Relaxed structures from a DFT study of trisilylamine adsorbed on bare C54-TiSi2(001)

They can include metastable forms and reference structures, such as a clean host or a free molecule. Learned potentials proposed many of the starting structures, and made any amorphous part.

A slab (H9NSi67Ti32), relaxed in r2SCAN+rVV10 with the first 48 atoms held:
109
Lattice="12.5473 0 0 -1.763 12.492 0 0 0 27" pbc="T T F"
Si 4.962 0.254 5
Ti 2.242 0.781 5
Si 12.07 1.307 5
Si 9.447 1.816 5
Ti 6.727 2.342 5
Si 4.008 2.869 5
Si 1.384 3.377 5
Ti 11.212 3.904 5
Si 8.493 4.43 5
Si 5.869 4.939 5
Ti 3.15 5.465 5
Si 0.43 5.992 5
Si 10.354 6.5 5
Ti 7.635 7.027 5
Si 4.915 7.553 5
Si 2.292 8.062 5
Ti -0.428 8.588 5
Si 9.4 9.115 5
Si 6.776 9.623 5
Ti 4.057 10.15 5
Si 1.337 10.676 5
Si -1.286 11.184 5
Ti 8.542 11.711 5
Si 5.822 12.238 5
Ti 0 0 7.127
Si 9.828 0.527 7.127
Si 7.204 1.035 7.127
Ti 4.485 1.562 7.127
Si 1.765 2.088 7.127
Si 11.689 2.596 7.127
Ti 8.97 3.123 7.127
Si 6.25 3.65 7.127
Si 3.627 4.158 7.127
Ti 0.907 4.684 7.127
Si 10.735 5.211 7.127
Si 8.112 5.719 7.127
Ti 5.392 6.246 7.127
Si 2.673 6.773 7.127
Si 0.049 7.281 7.127
Ti 9.877 7.808 7.127
Si 7.157 8.334 7.127
Si 4.534 8.842 7.127
Ti 1.815 9.369 7.127
Si -0.905 9.896 7.127
Si 9.019 10.404 7.127
Ti 6.299 10.931 7.127
Si 3.58 11.457 7.127
Si 0.956 11.965 7.127
Ti 2.685 3.125 9.239
Si 4.483 5.172 9.249
Ti -0.87 6.236 9.233
Ti 6.272 0.003 9.29
Si 3.54 0.582 9.28
Si 0.902 1.071 9.253
Ti 10.751 1.571 9.329
Si 8.041 2.091 9.264
Si 5.423 2.583 9.268
Si -0.037 3.688 9.289
Si 9.88 4.201 9.254
Ti 7.186 4.675 9.294
Si 1.854 5.668 9.285
Si 8.941 6.809 9.293
Si 6.332 7.275 9.266
Si 0.91 8.301 9.253
Si 10.819 8.788 9.291
Si 5.352 9.919 9.275
Si 2.718 10.431 9.259
Si 9.884 11.425 9.271
Si 7.229 11.955 9.264
Ti 3.603 7.807 9.351
Ti 8.08 9.392 9.357
Ti 0.038 10.926 9.357
Si 11.192 0.01 11.376
Ti 8.582 0.77 11.382
Si 5.743 1.35 11.372
Si 3.1 1.919 11.441
Ti 0.374 2.376 11.394
Si 10.242 3.072 11.363
Si 7.703 3.265 11.388
Ti 4.979 3.876 11.406
Si -0.432 5.046 11.448
Ti 9.385 5.504 11.416
Si 6.662 6.056 11.386
Si 4.155 6.292 11.36
Ti 1.44 6.972 11.379
Ti 5.782 8.556 11.401
Si 3.054 9.345 11.382
Si 0.512 9.364 11.395
Ti 10.424 10.086 11.435
Si 5.15 11.151 11.398
Ti 2.196 11.766 11.369
Si -0.546 12.439 11.362
Si 2.24 4.305 11.452
Si 11.293 7.411 11.459
Si 8.569 8.066 11.451
Si 7.619 10.674 11.743
H 5.481 8.04 13.117
H 11.05 10.087 13.145
H 8.915 0.87 13.345
N 7.639 10.69 13.667
Si 6.542 9.177 13.778
Si 9.49 10.41 13.796
Si 6.933 12.177 14.277
H 7.38 8.214 14.539
H 9.899 11.673 14.479
H 5.494 12.078 14.588
H 5.508 9.687 14.723
H 9.557 9.327 14.814
H 9.436 0.126 15.484

A slab (H9NSi67Ti32), relaxed in r2SCAN+rVV10 with the first 48 atoms held:
109
Lattice="12.5473 0 0 -1.763 12.492 0 0 0 27" pbc="T T F"
Si 4.962 0.254 5
Ti 2.242 0.781 5
Si 12.07 1.307 5
Si 9.447 1.816 5
Ti 6.727 2.342 5
Si 4.008 2.869 5
Si 1.384 3.377 5
Ti 11.212 3.904 5
Si 8.493 4.43 5
Si 5.869 4.939 5
Ti 3.15 5.465 5
Si 0.43 5.992 5
Si 10.354 6.5 5
Ti 7.635 7.027 5
Si 4.915 7.553 5
Si 2.292 8.062 5
Ti -0.428 8.588 5
Si 9.4 9.115 5
Si 6.776 9.623 5
Ti 4.057 10.15 5
Si 1.337 10.676 5
Si -1.286 11.184 5
Ti 8.542 11.711 5
Si 5.822 12.238 5
Ti 0 0 7.127
Si 9.828 0.527 7.127
Si 7.204 1.035 7.127
Ti 4.485 1.562 7.127
Si 1.765 2.088 7.127
Si 11.689 2.596 7.127
Ti 8.97 3.123 7.127
Si 6.25 3.65 7.127
Si 3.627 4.158 7.127
Ti 0.907 4.684 7.127
Si 10.735 5.211 7.127
Si 8.112 5.719 7.127
Ti 5.392 6.246 7.127
Si 2.673 6.773 7.127
Si 0.049 7.281 7.127
Ti 9.877 7.808 7.127
Si 7.157 8.334 7.127
Si 4.534 8.842 7.127
Ti 1.815 9.369 7.127
Si -0.905 9.896 7.127
Si 9.019 10.404 7.127
Ti 6.299 10.931 7.127
Si 3.58 11.457 7.127
Si 0.956 11.965 7.127
Si 8.152 2.013 9.246
Si 5.301 2.679 9.23
Ti 2.699 3.108 9.246
Si -0.014 3.632 9.247
Ti 3.596 7.81 9.243
Ti 8.1 9.377 9.237
Si 9.884 11.428 9.249
Si 0.943 1.027 9.256
Ti 10.763 1.538 9.285
Si 9.807 4.24 9.281
Ti 7.16 4.694 9.326
Si 4.438 5.273 9.263
Si 1.842 5.66 9.276
Ti 11.664 6.238 9.289
Si 8.939 6.812 9.32
Si 6.335 7.282 9.255
Si 0.906 8.275 9.272
Si 10.832 8.832 9.258
Si 5.353 9.919 9.263
Si 2.783 10.381 9.318
Ti 0.07 10.899 9.339
Si 7.244 11.914 9.339
Ti 6.27 0.026 9.384
Si 3.554 0.566 9.36
Si 6.731 2.459 11.138
Si 10.309 3.034 11.234
Si 11.295 0.07 11.346
Si -0.327 4.813 11.323
Ti 0.333 2.298 11.419
Ti 4.757 4.042 11.399
Si 6.667 6.107 11.352
Si 4.155 6.659 11.445
Ti 1.434 6.895 11.386
Si 11.187 7.675 11.371
Si 8.599 8.178 11.422
Ti 5.932 8.608 11.391
Si 0.644 9.359 11.422
Ti 10.451 10.162 11.388
Si 5.337 11.074 11.419
Ti 2.145 11.634 11.431
Si -0.474 12.41 11.366
Ti 8.678 0.848 11.516
Si 3.092 1.887 11.513
Si 2.119 4.203 11.465
Ti 9.492 5.572 11.515
Si 3.225 9.037 11.476
Si 7.814 10.556 11.493
Si 5.974 0.457 12.155
H 8.522 4.528 12.749
Si 8.773 2.9 13.155
H 8.916 1.244 13.337
H 10.286 5.933 13.325
H -0.02 2.423 13.43
H 7.527 3.039 13.972
N 10.105 3.353 14.283
Si 11.493 2.39 14.558
Si 10.056 5.051 14.564
H 11.166 0.962 14.741
H 8.783 5.491 15.174
H 11.218 5.454 15.397
H -0.276 2.935 15.694

A slab (H9NSi67Ti32), relaxed in r2SCAN+rVV10 with the first 48 atoms held:
109
Lattice="12.5473 0 0 -1.763 12.492 0 0 0 27" pbc="T T F"
Si 4.962 0.254 5
Ti 2.242 0.781 5
Si 12.07 1.307 5
Si 9.447 1.816 5
Ti 6.727 2.342 5
Si 4.008 2.869 5
Si 1.384 3.377 5
Ti 11.212 3.904 5
Si 8.493 4.43 5
Si 5.869 4.939 5
Ti 3.15 5.465 5
Si 0.43 5.992 5
Si 10.354 6.5 5
Ti 7.635 7.027 5
Si 4.915 7.553 5
Si 2.292 8.062 5
Ti -0.428 8.588 5
Si 9.4 9.115 5
Si 6.776 9.623 5
Ti 4.057 10.15 5
Si 1.337 10.676 5
Si -1.286 11.184 5
Ti 8.542 11.711 5
Si 5.822 12.238 5
Ti 0 0 7.127
Si 9.828 0.527 7.127
Si 7.204 1.035 7.127
Ti 4.485 1.562 7.127
Si 1.765 2.088 7.127
Si 11.689 2.596 7.127
Ti 8.97 3.123 7.127
Si 6.25 3.65 7.127
Si 3.627 4.158 7.127
Ti 0.907 4.684 7.127
Si 10.735 5.211 7.127
Si 8.112 5.719 7.127
Ti 5.392 6.246 7.127
Si 2.673 6.773 7.127
Si 0.049 7.281 7.127
Ti 9.877 7.808 7.127
Si 7.157 8.334 7.127
Si 4.534 8.842 7.127
Ti 1.815 9.369 7.127
Si -0.905 9.896 7.127
Si 9.019 10.404 7.127
Ti 6.299 10.931 7.127
Si 3.58 11.457 7.127
Si 0.956 11.965 7.127
Ti 2.686 3.129 9.243
Ti -0.882 6.245 9.245
Ti 8.099 9.354 9.234
Ti 6.281 -0.001 9.3
Si 3.546 0.58 9.299
Si 0.9 1.074 9.257
Ti 10.756 1.554 9.35
Si 8.047 2.066 9.264
Si 5.422 2.562 9.284
Si -0.041 3.698 9.291
Si 9.871 4.192 9.257
Ti 7.176 4.691 9.331
Si 4.475 5.184 9.255
Si 1.847 5.675 9.289
Si 8.933 6.81 9.286
Si 6.312 7.308 9.27
Ti 3.599 7.807 9.342
Si 0.909 8.297 9.256
Si 10.825 8.789 9.289
Si 5.367 9.899 9.269
Si 2.728 10.444 9.266
Si 9.884 11.422 9.254
Si 7.248 11.913 9.307
Ti 0.031 10.935 9.36
Si 11.256 0.026 11.373
Si 5.72 1.302 11.421
Ti 0.389 2.399 11.394
Si 10.23 3.075 11.374
Si 7.703 3.222 11.381
Ti 5.006 3.888 11.398
Ti 9.352 5.501 11.402
Si 6.657 6.165 11.392
Si 4.121 6.307 11.372
Ti 1.43 6.978 11.39
Si 8.544 8.136 11.43
Ti 5.793 8.636 11.437
Si 3.074 9.322 11.373
Si 0.539 9.385 11.388
Ti 10.405 10.102 11.386
Si 5.12 11.197 11.408
Ti 2.171 11.747 11.419
Si -0.514 12.466 11.384
Ti 8.526 0.74 11.467
Si 3.119 1.961 11.466
Si 2.28 4.32 11.458
Si -0.46 5.066 11.462
Si 11.231 7.436 11.461
Si 7.695 10.504 11.456
H 8.991 0.767 13.195
H 1.991 11.653 13.349
H 5.616 8.851 13.445
Si 5.938 12.317 13.853
N 4.54 11.192 14.311
H 6.999 11.473 14.481
Si 2.963 11.815 14.518
Si 4.918 9.547 14.604
H 7.336 0.98 14.724
H 4.732 0.765 14.834
H 3.692 8.753 14.854
H 2.216 11.04 15.539
H 5.902 9.366 15.695

A slab (H9NSi67Ti32), relaxed in r2SCAN+rVV10 with the first 48 atoms held:
109
Lattice="12.5473 0 0 -1.763 12.492 0 0 0 27" pbc="T T F"
Si 4.962 0.254 5
Ti 2.242 0.781 5
Si 12.07 1.307 5
Si 9.447 1.816 5
Ti 6.727 2.342 5
Si 4.008 2.869 5
Si 1.384 3.377 5
Ti 11.212 3.904 5
Si 8.493 4.43 5
Si 5.869 4.939 5
Ti 3.15 5.465 5
Si 0.43 5.992 5
Si 10.354 6.5 5
Ti 7.635 7.027 5
Si 4.915 7.553 5
Si 2.292 8.062 5
Ti -0.428 8.588 5
Si 9.4 9.115 5
Si 6.776 9.623 5
Ti 4.057 10.15 5
Si 1.337 10.676 5
Si -1.286 11.184 5
Ti 8.542 11.711 5
Si 5.822 12.238 5
Ti 0 0 7.127
Si 9.828 0.527 7.127
Si 7.204 1.035 7.127
Ti 4.485 1.562 7.127
Si 1.765 2.088 7.127
Si 11.689 2.596 7.127
Ti 8.97 3.123 7.127
Si 6.25 3.65 7.127
Si 3.627 4.158 7.127
Ti 0.907 4.684 7.127
Si 10.735 5.211 7.127
Si 8.112 5.719 7.127
Ti 5.392 6.246 7.127
Si 2.673 6.773 7.127
Si 0.049 7.281 7.127
Ti 9.877 7.808 7.127
Si 7.157 8.334 7.127
Si 4.534 8.842 7.127
Ti 1.815 9.369 7.127
Si -0.905 9.896 7.127
Si 9.019 10.404 7.127
Ti 6.299 10.931 7.127
Si 3.58 11.457 7.127
Si 0.956 11.965 7.127
Ti 10.757 1.554 9.248
Ti 3.597 7.821 9.24
Ti 0.034 10.922 9.243
Ti 6.268 0.006 9.345
Si 3.576 0.488 9.259
Si 0.946 0.979 9.285
Si 8.029 2.12 9.274
Si 5.404 2.63 9.268
Ti 2.707 3.124 9.34
Si 0.008 3.62 9.26
Si 9.921 4.136 9.341
Ti 7.165 4.695 9.312
Si 4.435 5.272 9.287
Si 1.81 5.749 9.292
Ti -0.882 6.242 9.284
Si 8.98 6.724 9.285
Si 6.349 7.263 9.264
Si 0.854 8.361 9.313
Si 10.777 8.893 9.25
Ti 8.078 9.377 9.313
Si 5.368 9.882 9.254
Si 2.749 10.36 9.29
Si 9.845 11.488 9.297
Si 7.217 11.988 9.257
Si 11.177 7.704 11.319
Si 8.572 7.908 11.334
Si 11.211 0.303 11.425
Ti 8.48 0.807 11.383
Si 5.77 1.53 11.4
Si 3.222 1.603 11.387
Ti 0.517 2.288 11.386
Si 7.934 3.371 11.396
Ti 4.829 3.947 11.384
Si 2.12 4.562 11.406
Si -0.399 4.763 11.373
Si 6.519 6.066 11.391
Ti 5.882 8.584 11.386
Si 0.419 9.699 11.448
Si 7.56 10.847 11.372
Si 5.025 11.013 11.375
Ti 2.315 11.656 11.393
Si -0.423 12.126 11.437
Si 10.448 2.665 11.535
Si 3.965 6.635 11.462
Ti 1.285 7.052 11.503
Si 3.149 9.017 11.452
Ti 10.254 10.155 11.454
Ti 9.704 5.573 11.583
H 0.447 6.688 13.188
H 9.724 5.813 13.433
H 10.104 9.932 13.43
Si 11.374 6.276 13.479
H 8.571 8.264 14.284
H 11.814 5.185 14.401
Si 9.916 8.839 14.494
N 11.168 7.683 14.566
H 0.988 8.939 14.781
Si 0.039 8.06 15.516
H 9.945 9.683 15.712
H 0.73 6.801 15.876
H -0.387 8.772 16.747

A slab (H9NSi67Ti32), relaxed in r2SCAN+rVV10 with the first 48 atoms held:
109
Lattice="12.5473 0 0 -1.763 12.492 0 0 0 27" pbc="T T F"
Si 4.962 0.254 5
Ti 2.242 0.781 5
Si 12.07 1.307 5
Si 9.447 1.816 5
Ti 6.727 2.342 5
Si 4.008 2.869 5
Si 1.384 3.377 5
Ti 11.212 3.904 5
Si 8.493 4.43 5
Si 5.869 4.939 5
Ti 3.15 5.465 5
Si 0.43 5.992 5
Si 10.354 6.5 5
Ti 7.635 7.027 5
Si 4.915 7.553 5
Si 2.292 8.062 5
Ti -0.428 8.588 5
Si 9.4 9.115 5
Si 6.776 9.623 5
Ti 4.057 10.15 5
Si 1.337 10.676 5
Si -1.286 11.184 5
Ti 8.542 11.711 5
Si 5.822 12.238 5
Ti 0 0 7.127
Si 9.828 0.527 7.127
Si 7.204 1.035 7.127
Ti 4.485 1.562 7.127
Si 1.765 2.088 7.127
Si 11.689 2.596 7.127
Ti 8.97 3.123 7.127
Si 6.25 3.65 7.127
Si 3.627 4.158 7.127
Ti 0.907 4.684 7.127
Si 10.735 5.211 7.127
Si 8.112 5.719 7.127
Ti 5.392 6.246 7.127
Si 2.673 6.773 7.127
Si 0.049 7.281 7.127
Ti 9.877 7.808 7.127
Si 7.157 8.334 7.127
Si 4.534 8.842 7.127
Ti 1.815 9.369 7.127
Si -0.905 9.896 7.127
Si 9.019 10.404 7.127
Ti 6.299 10.931 7.127
Si 3.58 11.457 7.127
Si 0.956 11.965 7.127
Si 0.94 1.021 9.246
Si 8.177 1.989 9.243
Si 5.288 2.675 9.234
Si -0.04 3.681 9.24
Si 1.814 5.754 9.237
Ti 3.589 7.819 9.231
Si 0.879 8.336 9.249
Ti 8.092 9.367 9.24
Si 3.576 0.498 9.293
Ti 10.778 1.546 9.317
Ti 2.675 3.132 9.339
Ti 7.168 4.686 9.294
Si 4.435 5.286 9.287
Ti 11.651 6.262 9.294
Si 8.924 6.796 9.324
Si 6.326 7.265 9.261
Si 10.798 8.852 9.256
Si 5.366 9.896 9.26
Si 2.776 10.379 9.292
Ti 0.029 10.935 9.322
Si 9.853 11.458 9.254
Si 7.256 11.899 9.342
Ti 6.278 0 9.368
Si 9.816 4.198 9.357
Si 6.776 2.515 11.092
Ti 0.551 2.39 11.315
Si 10.511 3.008 11.329
Si 2.177 4.647 11.341
Si 11.273 0.178 11.445
Si 3.364 1.646 11.402
Si -0.311 4.855 11.374
Si 6.564 5.983 11.363
Si 4.024 6.624 11.432
Ti 1.309 7.037 11.389
Si 11.114 7.686 11.358
Si 8.576 8.15 11.424
Ti 5.886 8.542 11.399
Si 3.189 9.02 11.439
Si 0.547 9.483 11.364
Ti 10.373 10.188 11.369
Si 5.255 11.018 11.417
Ti 2.227 11.612 11.435
Si -0.428 12.438 11.393
Ti 4.819 4.013 11.48
Ti 9.411 5.556 11.544
Si 7.776 10.534 11.487
Ti 8.614 0.802 11.562
Si 5.99 0.481 12.115
H 10.219 0.602 12.635
Si 9.176 2.883 13.219
H 4.66 4.071 13.291
H 8.253 1.624 13.354
N 8.278 4.388 13.358
H 10.047 6.242 13.36
Si 6.364 4.211 13.515
Si 9.028 5.61 14.333
H 10.062 2.748 14.411
H 6.404 2.966 14.352
H 6.166 5.331 14.488
H 8.114 6.684 14.76
H 9.847 5.1 15.457

A slab (H9NSi67Ti32), relaxed in rev-vdW-DF2 with the first 48 atoms held:
109
Lattice="12.6175 0 0 -1.7729 12.5619 0 0 0 27.1512" pbc="T T F"
Si 4.99 0.255 5.028
Ti 2.255 0.785 5.028
Si 12.138 1.314 5.028
Si 9.5 1.826 5.028
Ti 6.765 2.355 5.028
Si 4.03 2.885 5.028
Si 1.392 3.396 5.028
Ti 11.275 3.926 5.028
Si 8.541 4.455 5.028
Si 5.902 4.967 5.028
Ti 3.168 5.496 5.028
Si 0.432 6.026 5.028
Si 10.412 6.536 5.028
Ti 7.678 7.066 5.028
Si 4.942 7.595 5.028
Si 2.305 8.107 5.028
Ti -0.43 8.636 5.028
Si 9.453 9.166 5.028
Si 6.814 9.677 5.028
Ti 4.08 10.207 5.028
Si 1.344 10.736 5.028
Si -1.293 11.247 5.028
Ti 8.59 11.777 5.028
Si 5.855 12.306 5.028
Ti 0 0 7.167
Si 9.883 0.53 7.167
Si 7.244 1.041 7.167
Ti 4.51 1.571 7.167
Si 1.775 2.1 7.167
Si 11.755 2.611 7.167
Ti 9.02 3.141 7.167
Si 6.285 3.67 7.167
Si 3.647 4.181 7.167
Ti 0.912 4.71 7.167
Si 10.795 5.24 7.167
Si 8.157 5.751 7.167
Ti 5.422 6.281 7.167
Si 2.688 6.811 7.167
Si 0.049 7.322 7.167
Ti 9.932 7.852 7.167
Si 7.197 8.381 7.167
Si 4.559 8.892 7.167
Ti 1.825 9.421 7.167
Si -0.91 9.951 7.167
Si 9.069 10.462 7.167
Ti 6.334 10.992 7.167
Si 3.6 11.521 7.167
Si 0.961 12.032 7.167
Si 0.945 1.031 9.311
Ti 10.833 1.544 9.325
Si 8.212 2.023 9.296
Si 5.329 2.671 9.29
Ti 2.711 3.126 9.298
Si -0.008 3.658 9.299
Si 9.859 4.25 9.341
Si 4.474 5.295 9.309
Si 1.843 5.696 9.328
Ti 11.728 6.276 9.336
Si 6.363 7.315 9.308
Ti 3.614 7.857 9.305
Si 0.917 8.334 9.319
Si 10.879 8.883 9.309
Ti 8.143 9.428 9.291
Si 5.394 9.977 9.315
Si 9.944 11.502 9.304
Ti 6.31 0.021 9.428
Si 3.586 0.568 9.403
Ti 7.207 4.712 9.37
Si 8.999 6.846 9.368
Si 2.787 10.45 9.357
Ti 0.062 10.966 9.385
Si 7.281 11.982 9.383
Si 6.813 2.509 11.212
Si 10.385 3.016 11.301
Si 11.364 0.1 11.419
Si -0.338 4.858 11.391
Si 6.728 6.121 11.419
Ti 1.425 6.962 11.437
Si 11.239 7.708 11.439
Ti 5.943 8.638 11.437
Ti 10.486 10.217 11.438
Si -0.468 12.474 11.443
Ti 0.364 2.326 11.469
Ti 4.799 4.049 11.455
Si 2.147 4.279 11.499
Si 4.165 6.631 11.471
Si 8.63 8.207 11.489
Si 3.218 9.148 11.514
Si 0.608 9.436 11.478
Si 5.33 11.126 11.496
Ti 2.16 11.704 11.482
Ti 8.727 0.84 11.564
Si 3.178 1.885 11.559
Ti 9.542 5.588 11.562
Si 7.838 10.624 11.553
Si 5.983 0.487 12.197
H 8.567 4.512 12.78
Si 8.818 2.876 13.22
H 8.958 1.207 13.402
H 10.34 5.945 13.366
H 0.016 2.47 13.472
H 7.58 3.026 14.069
N 10.172 3.347 14.335
Si 11.58 2.39 14.598
Si 10.12 5.057 14.617
H 11.264 0.947 14.745
H 8.842 5.492 15.241
H 11.297 5.464 15.441
H -0.27 2.925 15.757

A slab (H9NSi67Ti32), relaxed in vdW-DF2 with the first 48 atoms held:
109
Lattice="12.8861 0 0 -1.8106 12.8293 0 0 0 27.729" pbc="T T F"
Si 5.096 0.261 5.135
Ti 2.303 0.802 5.135
Si 12.396 1.342 5.135
Si 9.702 1.865 5.135
Ti 6.909 2.405 5.135
Si 4.116 2.946 5.135
Si 1.421 3.468 5.135
Ti 11.515 4.009 5.135
Si 8.722 4.55 5.135
Si 6.028 5.072 5.135
Ti 3.235 5.613 5.135
Si 0.442 6.154 5.135
Si 10.634 6.676 5.135
Ti 7.841 7.217 5.135
Si 5.048 7.757 5.135
Si 2.354 8.28 5.135
Ti -0.44 8.82 5.135
Si 9.654 9.361 5.135
Si 6.959 9.883 5.135
Ti 4.166 10.424 5.135
Si 1.373 10.964 5.135
Si -1.321 11.486 5.135
Ti 8.773 12.027 5.135
Si 5.979 12.568 5.135
Ti 0 0 7.319
Si 10.093 0.541 7.319
Si 7.399 1.063 7.319
Ti 4.606 1.604 7.319
Si 1.813 2.144 7.319
Si 12.005 2.666 7.319
Ti 9.212 3.207 7.319
Si 6.419 3.749 7.319
Si 3.725 4.27 7.319
Ti 0.931 4.811 7.319
Si 11.025 5.352 7.319
Si 8.331 5.873 7.319
Ti 5.538 6.415 7.319
Si 2.745 6.956 7.319
Si 0.05 7.478 7.319
Ti 10.144 8.019 7.319
Si 7.35 8.559 7.319
Si 4.656 9.081 7.319
Ti 1.864 9.622 7.319
Si -0.929 10.163 7.319
Si 9.262 10.685 7.319
Ti 6.469 11.226 7.319
Si 3.677 11.766 7.319
Si 0.982 12.288 7.319
Si 4.545 5.359 9.43
Si 0.976 1.054 9.495
Ti 11.048 1.609 9.546
Si 8.342 2.081 9.493
Si 5.455 2.714 9.472
Ti 2.786 3.175 9.545
Si 0.055 3.772 9.519
Si 10.056 4.323 9.499
Ti 7.367 4.815 9.509
Si 1.902 5.885 9.469
Ti 11.974 6.416 9.51
Si 9.217 7.016 9.471
Si 0.922 8.532 9.487
Si 11.066 9.082 9.503
Si 5.49 10.161 9.539
Si 10.067 11.767 9.528
Si 7.454 12.328 9.515
Ti 6.428 0.017 9.571
Si 3.664 0.585 9.557
Si 6.462 7.387 9.561
Ti 3.695 8.029 9.585
Ti 8.285 9.659 9.56
Si 2.909 10.651 9.575
Ti 0.027 11.213 9.55
Si 6.799 2.343 11.422
Si 10.713 3.231 11.512
Si 6.451 11.342 11.542
Ti 4.984 4.192 11.578
Ti 1.425 7.146 11.594
Si 11.4 7.888 11.647
Si 8.708 8.056 11.639
Si -0.563 12.738 11.641
Si 11.597 0.076 11.68
Ti 0.422 2.384 11.67
Si -0.234 4.95 11.653
Ti 9.775 5.695 11.659
Si 6.972 6.141 11.68
Ti 6.068 8.733 11.661
Si 0.531 9.619 11.664
Ti 10.697 10.444 11.662
Ti 2.213 11.981 11.658
Ti 8.952 0.978 11.793
Si 3.299 1.67 11.867
Si 3.015 9.522 12.01
Si 2.492 3.854 12.199
Si 6.431 0.013 12.327
Si 3.924 7.394 12.253
Si 8.254 10.114 12.686
H 9.552 5.035 13.434
H 9.284 1.631 13.578
Si 9.464 3.312 13.627
H 0.006 2.264 13.729
H 8.096 3.494 14.164
N 10.714 3.321 14.902
H 11.548 0.757 14.98
Si 12.005 2.16 14.956
H 11.621 5.826 15.382
Si 10.773 4.75 15.952
H 0.019 2.466 16.085
H 9.397 5.258 16.135
H 11.341 4.344 17.256

A slab (H9NSi67Ti32), relaxed in optB88-vdW with the first 48 atoms held:
109
Lattice="12.6778 0 0 -1.7814 12.6219 0 0 0 27.2808" pbc="T T F"
Si 5.014 0.257 5.052
Ti 2.265 0.789 5.052
Si 12.195 1.321 5.052
Si 9.545 1.835 5.052
Ti 6.797 2.366 5.052
Si 4.05 2.899 5.052
Si 1.398 3.412 5.052
Ti 11.329 3.945 5.052
Si 8.581 4.476 5.052
Si 5.93 4.99 5.052
Ti 3.183 5.522 5.052
Si 0.434 6.054 5.052
Si 10.462 6.568 5.052
Ti 7.714 7.1 5.052
Si 4.966 7.632 5.052
Si 2.316 8.146 5.052
Ti -0.433 8.677 5.052
Si 9.498 9.21 5.052
Si 6.847 9.723 5.052
Ti 4.099 10.256 5.052
Si 1.351 10.787 5.052
Si -1.299 11.3 5.052
Ti 8.631 11.833 5.052
Si 5.883 12.365 5.052
Ti 0 0 7.201
Si 9.93 0.532 7.201
Si 7.279 1.046 7.201
Ti 4.532 1.578 7.201
Si 1.783 2.11 7.201
Si 11.811 2.623 7.201
Ti 9.063 3.156 7.201
Si 6.315 3.688 7.201
Si 3.665 4.201 7.201
Ti 0.916 4.733 7.201
Si 10.847 5.265 7.201
Si 8.196 5.779 7.201
Ti 5.448 6.311 7.201
Si 2.701 6.843 7.201
Si 0.049 7.357 7.201
Ti 9.98 7.889 7.201
Si 7.231 8.421 7.201
Si 4.581 8.934 7.201
Ti 1.834 9.466 7.201
Si -0.914 9.999 7.201
Si 9.113 10.512 7.201
Ti 6.364 11.045 7.201
Si 3.617 11.576 7.201
Si 0.966 12.089 7.201
Si 0.951 1.022 9.349
Si 5.349 2.701 9.328
Si -0.001 3.664 9.335
Si 4.482 5.333 9.337
Si 1.851 5.734 9.321
Ti 3.638 7.904 9.338
Si 10.952 8.909 9.345
Ti 8.185 9.476 9.324
Si 10.001 11.548 9.335
Si 3.604 0.576 9.429
Ti 10.868 1.553 9.379
Si 8.22 2.059 9.353
Ti 2.723 3.136 9.368
Si 9.882 4.29 9.375
Ti 7.228 4.753 9.406
Ti -0.887 6.293 9.387
Si 9.04 6.885 9.404
Si 6.4 7.348 9.351
Si 0.932 8.354 9.372
Si 5.416 10.035 9.357
Si 2.818 10.489 9.403
Ti 0.08 10.996 9.445
Si 7.313 12.042 9.436
Ti 6.337 0.023 9.468
Si 6.751 2.485 11.286
Si 10.423 3.092 11.333
Si -0.232 4.848 11.428
Ti 1.541 6.926 11.446
Si 11.384 0.037 11.46
Ti 0.299 2.286 11.499
Ti 4.743 4.117 11.46
Si 6.705 6.148 11.468
Si 11.287 7.753 11.487
Si 8.691 8.248 11.528
Ti 6.032 8.708 11.478
Ti 10.565 10.253 11.459
Si 5.443 11.194 11.543
Ti 2.151 11.759 11.504
Si -0.513 12.517 11.483
Ti 8.768 0.885 11.606
Si 3.165 1.797 11.635
Ti 9.578 5.628 11.599
Si 4.227 6.826 11.646
Si 3.32 9.188 11.61
Si 0.7 9.398 11.565
Si 7.923 10.651 11.625
Si 2.163 4.016 11.811
Si 6.026 0.418 12.27
H 8.612 4.563 12.848
Si 8.868 2.936 13.272
H 9.02 1.263 13.434
H 10.439 5.934 13.412
H -0.082 2.341 13.511
H 7.63 3.056 14.111
N 10.227 3.377 14.39
Si 11.597 2.371 14.673
Si 10.239 5.084 14.679
H 11.224 0.956 14.897
H 8.992 5.565 15.32
H 11.44 5.458 15.472
H -0.267 2.924 15.783

The free adsorbate (H9NSi3), relaxed in optB88-vdW:
13
H9NSi3
Si -0.566 -1.616 -0.334
H 0.585 -2.536 -0.136
H -1.06 -1.74 -1.73
H -1.668 -2.001 0.587
Si -1.093 1.351 -0.135
N 0.001 0 -0.002
Si 1.659 0.264 0.467
H -2.414 0.811 -0.552
H -1.24 2.058 1.165
H -0.621 2.332 -1.147
H 2.6 -0.191 -0.59
H 1.83 1.725 0.682
H 1.987 -0.459 1.724
